Relaxed structures from a DFT study of the fcc Ir(111) / 6.9 N atoms per nm² / fcc Ir(111) junction

They can include metastable forms and reference structures, such as a clean host or a free molecule. Learned potentials proposed many of the starting structures, and made any amorphous part.

One of the parted halves (Ir45N2), relaxed in r2SCAN with the first 18 atoms held:
47
Lattice="8.1564 0 0 -4.0782 7.0637 0 0 0 34" pbc="T T F"
Ir 1.356 2.353 24.675
Ir 4.075 2.353 24.675
Ir 6.794 2.353 24.675
Ir -0.003 4.707 24.675
Ir 2.715 4.707 24.675
Ir 5.434 4.707 24.675
Ir -1.363 7.062 24.675
Ir 1.356 7.062 24.675
Ir 4.075 7.062 24.675
Ir -0.003 1.568 26.895
Ir 2.715 1.568 26.895
Ir 5.434 1.568 26.895
Ir -1.363 3.922 26.895
Ir 1.356 3.922 26.895
Ir 4.075 3.922 26.895
Ir -2.722 6.277 26.895
Ir -0.003 6.277 26.895
Ir 2.715 6.277 26.895
N 1.362 3.922 16.91
N -2.713 6.279 16.916
Ir 2.769 0.026 18.005
Ir 8.114 0.024 18.005
Ir 1.359 2.332 18.016
Ir -0.017 4.717 18.017
Ir 2.74 4.719 18.017
Ir 5.439 4.656 18.004
Ir 5.44 0.045 18.079
Ir 4.121 2.33 18.079
Ir 6.754 2.327 18.079
Ir 0.012 1.571 20.237
Ir 2.702 1.567 20.235
Ir -1.351 3.932 20.237
Ir 4.069 3.936 20.236
Ir -0.01 6.264 20.236
Ir 2.726 6.262 20.236
Ir 5.437 1.568 20.288
Ir 1.359 3.923 20.327
Ir -2.721 6.276 20.319
Ir 1.358 0.786 22.471
Ir 4.082 0.787 22.463
Ir 6.791 0.785 22.465
Ir -0.006 3.135 22.47
Ir 2.722 3.135 22.472
Ir 5.436 3.134 22.465
Ir -1.358 5.492 22.471
Ir 1.358 5.497 22.472
Ir 4.073 5.49 22.471

One of the parted halves (Ir45N), relaxed in r2SCAN with the first 18 atoms held:
46
Lattice="8.1564 0 0 -4.0782 7.0637 0 0 0 34" pbc="T T F"
Ir 0 1.57 6.5
Ir 2.719 1.57 6.5
Ir 5.438 1.57 6.5
Ir -1.359 3.924 6.5
Ir 1.359 3.924 6.5
Ir 4.078 3.924 6.5
Ir -2.719 6.279 6.5
Ir 0 6.279 6.5
Ir 2.719 6.279 6.5
Ir 1.359 0.785 8.72
Ir 4.078 0.785 8.72
Ir 6.797 0.785 8.72
Ir 0 3.139 8.72
Ir 2.719 3.139 8.72
Ir 5.438 3.139 8.72
Ir -1.359 5.494 8.72
Ir 1.359 5.494 8.72
Ir 4.078 5.494 8.72
Ir 1.354 2.343 10.925
Ir 4.077 2.348 10.927
Ir 6.789 2.348 10.927
Ir -0.011 4.707 10.925
Ir 2.722 4.708 10.926
Ir 5.434 4.705 10.932
Ir -1.364 7.06 10.933
Ir 1.354 7.063 10.926
Ir 4.074 7.059 10.931
Ir 5.429 1.561 13.134
Ir 1.354 3.918 13.088
Ir -2.727 6.271 13.117
Ir -0.002 1.577 13.154
Ir 2.706 1.576 13.153
Ir -1.35 3.913 13.155
Ir 4.056 3.916 13.153
Ir 0.002 6.259 13.153
Ir 2.704 6.258 13.152
Ir 1.349 0.725 15.305
Ir 4.067 0.773 15.328
Ir 6.786 0.773 15.328
Ir 5.426 3.128 15.329
Ir -1.412 5.507 15.305
Ir 4.107 5.506 15.305
Ir -0.069 3.094 15.387
Ir 2.764 3.096 15.388
Ir 1.349 5.546 15.385
N 1.345 3.91 16.439

One of the parted halves (Ir44N3), relaxed in r2SCAN with the first 18 atoms held:
47
Lattice="8.1564 0 0 -4.0782 7.0637 0 0 0 34" pbc="T T F"
Ir 1.356 2.353 24.675
Ir 4.075 2.353 24.675
Ir 6.794 2.353 24.675
Ir -0.003 4.707 24.675
Ir 2.715 4.707 24.675
Ir 5.434 4.707 24.675
Ir -1.363 7.062 24.675
Ir 1.356 7.062 24.675
Ir 4.075 7.062 24.675
Ir -0.003 1.568 26.895
Ir 2.715 1.568 26.895
Ir 5.434 1.568 26.895
Ir -1.363 3.922 26.895
Ir 1.356 3.922 26.895
Ir 4.075 3.922 26.895
Ir -2.722 6.277 26.895
Ir -0.003 6.277 26.895
Ir 2.715 6.277 26.895
N -1.702 5.683 16.888
N 1.702 5.685 16.884
N 0.001 1.648 17.003
Ir 2.719 4.623 17.987
Ir 5.435 4.621 17.989
Ir -1.315 7.06 18.001
Ir 1.313 7.059 18
Ir 1.424 2.339 18.07
Ir 4.075 2.335 18.091
Ir 6.73 2.337 18.068
Ir 4.076 7.055 18.087
Ir -1.344 3.931 20.228
Ir 1.34 3.93 20.229
Ir 0 6.253 20.245
Ir -0.002 1.589 20.311
Ir 2.712 1.56 20.264
Ir 5.441 1.559 20.267
Ir 4.077 3.922 20.26
Ir -2.713 6.269 20.271
Ir 2.709 6.271 20.271
Ir 1.369 0.784 22.469
Ir 4.076 0.799 22.475
Ir 6.783 0.782 22.468
Ir -0.002 3.148 22.462
Ir 2.717 3.146 22.497
Ir 5.435 3.146 22.498
Ir -1.354 5.493 22.461
Ir 1.35 5.494 22.462
Ir 4.076 5.482 22.456
